Relaxed structures: F-43m ZnS(100) on Pnma GdScO3(100)

6 cells of ZnS(100) on 2 of GdScO3(100), with [010] along [001]; the film is strained by +1.5% and −1.8% in the plane and +0.3% along its normal. The learned potential PET-MAD placed the film on the substrate, for up to three pairs of terminations. DFT then relaxed up to 6 Å on each side of the interface, with the rest of the substrate held and the rest of the film rigid, and the same atoms of each slab alone.

The interface (28 Gd, 84 O, 42 S, 28 Sc and 42 Zn atoms), relaxed in r2SCAN+rVV10:
224
Lattice="5.4513 0 0 0 15.8193 0 0 0 51.2" pbc="T T F"
O 3.458 0.139 6.841
O 3.458 3.818 6.84
O 3.458 8.049 6.841
O 3.458 11.728 6.84
O 0.577 1.98 7.286
O 0.577 9.889 7.286
Gd 2.818 5.934 7.52
Gd 2.818 13.844 7.52
Sc 5.276 0.117 7.692
Sc 5.275 3.841 7.692
Sc 5.276 8.027 7.692
Sc 5.275 11.75 7.692
Gd 2.663 1.981 7.834
Gd 2.663 9.89 7.834
O 4.933 5.934 7.858
O 4.933 13.844 7.858
O 1.576 4.501 8.783
O 1.577 7.364 8.782
O 1.576 12.41 8.783
O 1.577 15.274 8.782
O 4.427 0.512 9.436
O 4.426 3.44 9.434
O 4.427 8.422 9.436
O 4.426 11.35 9.434
O 2.001 1.978 10.109
Gd 0.15 5.933 10.109
O 2.001 9.888 10.109
Gd 0.15 13.843 10.109
Sc 2.69 0.018 10.461
Sc 2.69 3.937 10.461
Sc 2.69 7.928 10.461
Sc 2.69 11.846 10.461
O 3.405 5.933 10.703
O 3.405 13.843 10.703
Gd 5.339 1.978 10.851
Gd 5.339 9.888 10.851
O 1.065 4.496 11.614
O 1.067 7.369 11.614
O 1.065 12.405 11.614
O 1.067 15.279 11.614
O 3.767 0.512 12.205
O 3.767 3.443 12.205
O 3.767 8.422 12.205
O 3.767 11.352 12.205
O 0.68 1.977 13.019
Gd 2.626 5.932 12.961
O 0.68 9.887 13.019
Gd 2.626 13.842 12.961
Sc 0 0 13.319
Sc 0 3.955 13.319
Sc 0 7.91 13.319
Sc 0 11.864 13.319
O 4.771 5.932 13.618
O 4.771 13.842 13.618
Gd 2.825 1.977 13.677
Gd 2.825 9.887 13.677
O 1.685 4.467 14.432
O 1.685 7.398 14.432
O 1.685 12.376 14.432
O 1.685 15.307 14.432
O 4.41 0.512 15.075
O 4.41 3.443 15.075
O 4.41 8.422 15.075
O 4.41 11.352 15.075
Gd 0.1 5.932 15.831
Gd 0.1 13.842 15.831
O 2.046 1.977 15.889
O 2.046 9.887 15.889
Sc 2.726 0 16.189
Sc 2.726 3.955 16.189
Sc 2.726 7.91 16.189
Sc 2.726 11.864 16.189
Gd 5.352 1.977 16.547
O 3.406 5.932 16.488
Gd 5.352 9.887 16.547
O 3.406 13.842 16.488
O 1.041 4.467 17.302
O 1.041 7.398 17.302
O 1.041 12.376 17.302
O 1.041 15.307 17.302
O 3.767 0.512 17.945
O 3.767 3.443 17.945
O 3.767 8.422 17.945
O 3.767 11.352 17.945
Gd 2.626 5.932 18.701
Gd 2.626 13.842 18.701
O 0.68 1.977 18.759
O 0.68 9.887 18.759
Sc 0 0 19.059
Sc 0 3.955 19.059
Sc 0 7.91 19.059
Sc 0 11.864 19.059
Gd 2.825 1.977 19.417
O 4.771 5.932 19.358
Gd 2.825 9.887 19.417
O 4.771 13.842 19.358
O 1.685 4.467 20.172
O 1.685 7.398 20.172
O 1.685 12.376 20.172
O 1.685 15.307 20.172
O 4.385 0.5 20.796
O 4.384 3.414 20.776
O 4.403 8.445 20.777
O 4.425 11.367 20.822
Gd 0.101 5.972 21.534
O 2.057 1.97 21.644
Gd 0.116 13.813 21.56
O 2.079 9.901 21.708
Sc 2.731 3.939 21.889
Sc 2.747 7.919 21.893
Sc 2.745 0.006 21.956
Sc 2.774 11.867 21.962
O 3.38 5.923 22.127
Gd 5.336 1.962 22.266
O 3.414 13.855 22.296
Gd 5.331 9.862 22.352
O 0.982 4.423 22.915
O 0.976 15.39 22.949
O 1.037 7.452 22.984
O 1.097 12.368 23.089
O 3.878 8.381 23.601
O 3.816 0.584 23.705
O 3.74 3.436 23.678
O 3.917 11.341 23.671
Gd 2.705 5.963 24.331
O 0.576 2.023 24.515
Sc 0.037 4.077 24.623
Gd 2.805 13.796 24.558
O 0.516 9.852 24.662
Sc 0.101 15.769 24.69
Sc 0.136 7.764 24.831
Sc 0.159 11.931 24.831
O 4.796 5.914 24.92
Gd 2.707 9.73 25.003
O 4.94 13.859 25.043
Gd 2.648 2.079 25.153
O 1.963 7.627 25.52
O 1.782 4.305 25.573
O 1.959 15.67 25.579
O 2.091 11.947 25.659
Zn 1.653 5.034 27.374
Zn 2.012 11.31 27.509
Zn 1.583 15.504 27.486
S 0.077 1.217 27.93
S 3.059 9.34 27.861
S 0.197 6.573 27.967
S 3.203 3.586 28.061
S 0.016 12.035 28.072
S 3.093 14.104 28.161
Zn 1.645 7.893 29.21
Zn 1.591 2.469 29.358
Zn 4.404 5.183 29.368
Zn 4.409 10.491 29.4
Zn 4.307 15.659 29.408
Zn 1.539 13.101 29.57
S 2.971 6.524 30.64
S 2.955 1.183 30.738
S 0.288 3.835 30.724
S 0.278 9.113 30.689
S 2.952 11.71 30.793
S 0.21 14.436 30.837
Zn 1.645 5.195 32.049
Zn 4.34 7.796 32.043
Zn 4.341 2.53 32.062
Zn 1.586 10.4 32.101
Zn 4.308 13.046 32.105
Zn 1.628 15.724 32.121
S 0.25 1.207 33.425
S 2.975 3.843 33.425
S 0.25 6.48 33.425
S 2.975 9.116 33.425
S 0.25 11.753 33.425
S 2.975 14.389 33.425
Zn 1.613 2.525 34.771
Zn 4.338 5.161 34.771
Zn 1.613 7.798 34.771
Zn 4.338 10.434 34.771
Zn 1.613 13.071 34.771
Zn 4.338 15.708 34.771
S 2.975 1.207 36.118
S 0.25 3.843 36.118
S 2.975 6.48 36.118
S 0.25 9.116 36.118
S 2.975 11.753 36.118
S 0.25 14.389 36.118
Zn 4.338 2.525 37.464
Zn 1.613 5.161 37.464
Zn 4.338 7.798 37.464
Zn 1.613 10.434 37.464
Zn 4.338 13.071 37.464
Zn 1.613 15.708 37.464
S 0.25 1.207 38.811
S 2.975 3.843 38.811
S 0.25 6.48 38.811
S 2.975 9.116 38.811
S 0.25 11.753 38.811
S 2.975 14.389 38.811
Zn 1.612 2.526 40.136
Zn 1.612 7.799 40.136
Zn 1.612 13.072 40.136
Zn 4.338 5.162 40.158
Zn 4.338 10.435 40.158
Zn 4.338 15.708 40.158
S 2.966 1.222 41.499
S 0.258 3.829 41.5
S 2.966 6.495 41.499
S 0.258 9.102 41.5
S 2.966 11.768 41.499
S 0.258 14.375 41.5
Zn 1.61 5.164 42.843
Zn 1.61 10.437 42.843
Zn 1.61 15.71 42.843
Zn 4.335 2.527 42.865
Zn 4.335 7.801 42.865
Zn 4.335 13.074 42.865
S 0.107 1.055 44.244
S 3.119 4.003 44.246
S 0.107 6.328 44.244
S 3.119 9.276 44.246
S 0.107 11.601 44.244
S 3.119 14.549 44.246
Zn 1.613 2.529 44.448
Zn 1.613 7.802 44.448
Zn 1.613 13.075 44.448

The strained slab of F-43m ZnS(100) alone (42 S and 42 Zn atoms), relaxed in r2SCAN+rVV10:
84
Lattice="5.4513 0 0 0 15.8193 0 0 0 30.24" pbc="T T F"
Zn 1.633 5.158 6.789
Zn 1.633 10.43 6.79
Zn 1.634 15.705 6.79
S 0.13 1.362 6.992
S 3.141 3.683 6.987
S 0.129 6.634 6.991
S 3.141 8.956 6.989
S 0.129 11.907 6.99
S 3.142 14.231 6.989
Zn 1.638 2.52 8.39
Zn 4.361 5.157 8.367
Zn 1.638 7.793 8.39
Zn 4.362 10.431 8.367
Zn 1.638 13.067 8.389
Zn 4.363 15.704 8.368
S 2.992 1.188 9.74
S 0.279 3.853 9.739
S 2.993 6.46 9.741
S 0.281 9.127 9.739
S 2.991 11.735 9.74
S 0.281 14.4 9.74
Zn 4.362 2.52 11.073
Zn 1.636 5.156 11.094
Zn 4.362 7.794 11.072
Zn 1.636 10.429 11.094
Zn 4.362 13.067 11.073
Zn 1.637 15.703 11.094
S 0.272 1.201 12.427
S 2.997 3.837 12.427
S 0.272 6.474 12.427
S 2.997 9.11 12.427
S 0.272 11.747 12.427
S 2.997 14.383 12.427
Zn 1.635 2.519 13.774
Zn 4.36 5.155 13.774
Zn 1.635 7.792 13.774
Zn 4.36 10.428 13.774
Zn 1.635 13.065 13.774
Zn 4.36 15.702 13.774
S 2.997 1.201 15.121
S 0.272 3.837 15.121
S 2.997 6.474 15.121
S 0.272 9.11 15.121
S 2.997 11.747 15.121
S 0.272 14.383 15.121
Zn 4.36 2.519 16.467
Zn 1.635 5.155 16.467
Zn 4.36 7.792 16.467
Zn 1.635 10.428 16.467
Zn 4.36 13.065 16.467
Zn 1.635 15.702 16.467
S 0.272 1.201 17.814
S 2.997 3.837 17.814
S 0.272 6.474 17.814
S 2.997 9.11 17.814
S 0.272 11.747 17.814
S 2.997 14.383 17.814
Zn 1.634 2.52 19.139
Zn 1.634 7.793 19.139
Zn 1.634 13.066 19.139
Zn 4.36 5.156 19.161
Zn 4.36 10.429 19.161
Zn 4.36 15.702 19.161
S 2.988 1.216 20.502
S 0.28 3.823 20.502
S 2.988 6.489 20.502
S 0.28 9.096 20.502
S 2.988 11.762 20.502
S 0.28 14.369 20.502
Zn 1.632 5.158 21.846
Zn 1.632 10.431 21.846
Zn 1.632 15.704 21.846
Zn 4.357 2.521 21.868
Zn 4.357 7.795 21.868
Zn 4.357 13.068 21.868
S 0.129 1.049 23.247
S 3.141 3.997 23.249
S 0.129 6.322 23.247
S 3.141 9.27 23.249
S 0.129 11.595 23.247
S 3.141 14.543 23.249
Zn 1.635 2.523 23.451
Zn 1.635 7.796 23.451
Zn 1.635 13.069 23.451

The interface (28 Gd, 84 O, 42 S, 28 Sc and 42 Zn atoms), relaxed in r2SCAN+rVV10:
224
Lattice="5.4513 0 0 0 15.8193 0 0 0 53.76" pbc="T T F"
O 3.458 0.139 7.353
O 3.458 3.818 7.352
O 3.458 8.049 7.353
O 3.458 11.728 7.352
O 0.577 1.98 7.798
O 0.577 9.889 7.798
Gd 2.818 5.934 8.032
Gd 2.818 13.844 8.032
Sc 5.276 0.117 8.205
Sc 5.275 3.841 8.204
Sc 5.276 8.027 8.205
Sc 5.275 11.75 8.204
Gd 2.663 1.981 8.346
Gd 2.663 9.89 8.346
O 4.933 5.934 8.37
O 4.933 13.844 8.37
O 1.576 4.501 9.295
O 1.577 7.364 9.295
O 1.576 12.41 9.295
O 1.577 15.274 9.295
O 4.427 0.512 9.948
O 4.426 3.44 9.947
O 4.427 8.422 9.948
O 4.426 11.35 9.947
O 2.001 1.978 10.621
Gd 0.15 5.933 10.622
O 2.001 9.888 10.621
Gd 0.15 13.843 10.622
Sc 2.69 0.018 10.973
Sc 2.69 3.937 10.974
Sc 2.69 7.928 10.973
Sc 2.69 11.846 10.974
O 3.405 5.933 11.216
O 3.405 13.843 11.216
Gd 5.339 1.978 11.364
Gd 5.339 9.888 11.364
O 1.065 4.496 12.127
O 1.067 7.369 12.127
O 1.065 12.405 12.127
O 1.067 15.279 12.127
O 3.767 0.512 12.718
O 3.767 3.443 12.718
O 3.767 8.422 12.718
O 3.767 11.352 12.718
O 0.68 1.977 13.532
Gd 2.626 5.932 13.473
O 0.68 9.887 13.532
Gd 2.626 13.842 13.473
Sc 0 0 13.831
Sc 0 3.955 13.831
Sc 0 7.91 13.831
Sc 0 11.864 13.831
O 4.771 5.932 14.13
O 4.771 13.842 14.13
Gd 2.825 1.977 14.189
Gd 2.825 9.887 14.189
O 1.685 4.467 14.944
O 1.685 7.398 14.944
O 1.685 12.376 14.944
O 1.685 15.307 14.944
O 4.41 0.512 15.588
O 4.41 3.443 15.588
O 4.41 8.422 15.588
O 4.41 11.352 15.588
Gd 0.1 5.932 16.343
Gd 0.1 13.842 16.343
O 2.046 1.977 16.402
O 2.046 9.887 16.402
Sc 2.726 0 16.701
Sc 2.726 3.955 16.701
Sc 2.726 7.91 16.701
Sc 2.726 11.864 16.701
O 3.406 5.932 17.001
O 3.406 13.842 17.001
Gd 5.352 1.977 17.059
Gd 5.352 9.887 17.059
O 1.041 4.467 17.815
O 1.041 7.398 17.815
O 1.041 12.376 17.815
O 1.041 15.307 17.815
O 3.767 0.512 18.458
O 3.767 3.443 18.458
O 3.767 8.422 18.458
O 3.767 11.352 18.458
Gd 2.626 5.932 19.213
Gd 2.626 13.842 19.213
O 0.68 1.977 19.272
O 0.68 9.887 19.272
Sc 0 0 19.571
Sc 0 3.955 19.571
Sc 0 7.91 19.571
Sc 0 11.864 19.571
Gd 2.825 1.977 19.929
O 4.771 5.932 19.871
Gd 2.825 9.887 19.929
O 4.771 13.842 19.871
O 1.685 4.467 20.685
O 1.685 7.398 20.685
O 1.685 12.376 20.685
O 1.685 15.307 20.685
O 4.423 0.465 21.332
O 4.391 3.417 21.287
O 4.377 8.435 21.27
O 4.415 11.402 21.338
Gd 0.08 5.937 22.149
O 2.095 9.924 22.136
Gd 0.089 13.859 22.059
O 2.088 1.95 22.205
Sc 2.745 3.969 22.408
Sc 2.743 7.914 22.42
Sc 2.732 11.877 22.43
Sc 2.747 15.795 22.45
O 3.322 5.946 22.739
Gd 5.382 9.854 22.714
Gd 5.343 1.987 22.796
O 3.399 13.828 22.759
O 0.981 7.607 23.387
O 1.041 4.345 23.458
O 1.017 12.402 23.574
O 1.073 15.264 23.595
O 3.863 3.435 24.139
O 3.828 0.48 24.171
O 3.804 8.502 24.158
O 3.653 11.464 24.303
O 0.608 9.956 24.849
O 0.568 1.937 25.006
O 5.008 5.997 25.002
Gd 2.619 13.727 24.977
Gd 2.779 5.914 25.064
Sc 0.15 4.042 25.247
Sc 0.123 7.896 25.18
Sc 5.429 11.928 25.24
Sc 0.024 15.693 25.289
Gd 2.685 2.04 25.42
Gd 2.643 9.828 25.548
O 4.719 13.818 25.627
O 1.944 4.09 26.128
O 1.881 7.695 26.165
O 1.839 15.422 26.324
O 1.618 12.106 26.529
S 4.745 10.032 27.384
S 4.393 1.044 27.464
S 4.42 5.175 27.496
Zn 2.698 15.457 27.966
Zn 0.685 11.832 28.21
Zn 0.278 6.348 28.803
Zn 3.384 4.111 29.065
Zn 3.51 9.502 29.097
Zn 0.17 1.177 29.26
S 4.668 13.172 29.684
S 1.836 10.637 30.015
S 1.852 15.786 30.076
S 1.801 5.302 30.182
S 4.659 7.869 30.198
S 4.497 2.706 30.463
Zn 3.359 11.998 31.218
Zn 0.437 14.246 31.281
Zn 3.205 6.645 31.496
Zn 0.552 9.333 31.454
Zn 3.164 1.186 31.583
Zn 0.527 4.021 31.622
S 1.914 13.159 32.726
S 1.867 2.622 32.849
S 1.848 7.951 32.808
S 4.565 10.603 32.752
S 4.658 15.716 32.762
S 4.551 5.326 32.856
Zn 0.506 1.321 34.138
Zn 3.232 3.957 34.138
Zn 0.506 6.594 34.138
Zn 3.232 9.23 34.138
Zn 0.506 11.867 34.138
Zn 3.232 14.504 34.138
S 1.869 0.003 35.484
S 4.595 2.639 35.484
S 1.869 5.276 35.484
S 4.595 7.912 35.484
S 1.869 10.549 35.484
S 4.595 13.185 35.484
Zn 3.232 1.321 36.831
Zn 0.506 3.957 36.831
Zn 3.232 6.594 36.831
Zn 0.506 9.23 36.831
Zn 3.232 11.867 36.831
Zn 0.506 14.504 36.831
S 4.595 0.003 38.177
S 1.869 2.639 38.177
S 4.595 5.276 38.177
S 1.869 7.912 38.177
S 4.595 10.549 38.177
S 1.869 13.185 38.177
Zn 0.506 1.321 39.524
Zn 3.232 3.957 39.524
Zn 0.506 6.594 39.524
Zn 3.232 9.23 39.524
Zn 0.506 11.867 39.524
Zn 3.232 14.504 39.524
S 1.869 0.004 40.854
S 4.595 2.639 40.882
S 1.869 5.277 40.854
S 4.595 7.912 40.882
S 1.869 10.55 40.854
S 4.595 13.185 40.882
Zn 3.21 1.307 42.214
Zn 0.524 3.974 42.212
Zn 3.21 6.58 42.214
Zn 0.524 9.248 42.212
Zn 3.21 11.853 42.214
Zn 0.524 14.521 42.212
S 4.597 0.006 43.558
S 1.868 2.643 43.582
S 4.597 5.279 43.558
S 1.868 7.916 43.582
S 4.597 10.552 43.558
S 1.868 13.189 43.582
Zn 0.19 1.644 44.839
Zn 3.55 3.646 44.835
Zn 0.19 6.917 44.839
Zn 3.55 8.919 44.835
Zn 0.19 12.19 44.839
Zn 3.55 14.192 44.835
S 4.588 2.64 46.447
S 4.588 7.913 46.447
S 4.588 13.186 46.447

The strained slab of F-43m ZnS(100) alone (42 S and 42 Zn atoms), relaxed in r2SCAN+rVV10:
84
Lattice="5.4513 0 0 0 15.8193 0 0 0 33.6" pbc="T T F"
S 4.596 0.003 7.167
S 4.595 5.276 7.168
S 4.596 10.549 7.167
Zn 0.184 0.993 8.791
Zn 3.563 4.277 8.79
Zn 0.184 6.266 8.791
Zn 3.564 9.55 8.79
Zn 0.185 11.54 8.791
Zn 3.563 14.823 8.79
S 1.872 5.271 10.05
S 1.873 10.544 10.05
S 1.872 15.817 10.049
S 4.597 2.635 10.079
S 4.598 7.909 10.079
S 4.598 13.182 10.079
Zn 3.212 1.331 11.42
Zn 0.531 3.938 11.421
Zn 3.213 6.604 11.421
Zn 0.531 9.212 11.421
Zn 3.213 11.878 11.421
Zn 0.531 14.485 11.421
S 1.871 2.634 12.775
S 4.596 5.271 12.752
S 1.871 7.907 12.775
S 4.596 10.543 12.752
S 1.871 13.18 12.775
S 4.596 15.817 12.752
Zn 0.508 1.315 14.106
Zn 3.233 3.952 14.106
Zn 0.508 6.589 14.106
Zn 3.233 9.225 14.106
Zn 0.508 11.862 14.106
Zn 3.233 14.498 14.106
S 4.596 2.634 15.453
S 1.871 5.27 15.453
S 4.596 7.907 15.453
S 1.871 10.543 15.453
S 4.596 13.18 15.453
S 1.871 15.816 15.453
Zn 3.233 1.315 16.799
Zn 0.508 3.952 16.799
Zn 3.233 6.589 16.799
Zn 0.508 9.225 16.799
Zn 3.233 11.862 16.799
Zn 0.508 14.498 16.799
S 1.871 2.634 18.146
S 4.596 5.27 18.146
S 1.871 7.907 18.146
S 4.596 10.543 18.146
S 1.871 13.18 18.146
S 4.596 15.816 18.146
Zn 0.508 1.315 19.493
Zn 3.233 3.952 19.493
Zn 0.508 6.589 19.493
Zn 3.233 9.225 19.493
Zn 0.508 11.862 19.493
Zn 3.233 14.498 19.493
S 1.871 5.271 20.823
S 1.871 10.544 20.823
S 1.871 15.817 20.823
S 4.596 2.634 20.851
S 4.596 7.907 20.851
S 4.596 13.18 20.851
Zn 3.212 1.302 22.183
Zn 0.526 3.969 22.181
Zn 3.212 6.575 22.183
Zn 0.526 9.242 22.181
Zn 3.212 11.848 22.183
Zn 0.526 14.515 22.181
S 4.598 0 23.527
S 4.598 5.273 23.527
S 4.598 10.546 23.527
S 1.869 2.637 23.551
S 1.869 7.91 23.551
S 1.869 13.184 23.551
Zn 0.191 1.639 24.807
Zn 3.552 3.641 24.804
Zn 0.191 6.912 24.807
Zn 3.552 8.914 24.804
Zn 0.191 12.185 24.807
Zn 3.552 14.187 24.804
S 4.59 2.634 26.416
S 4.59 7.907 26.416
S 4.59 13.181 26.416
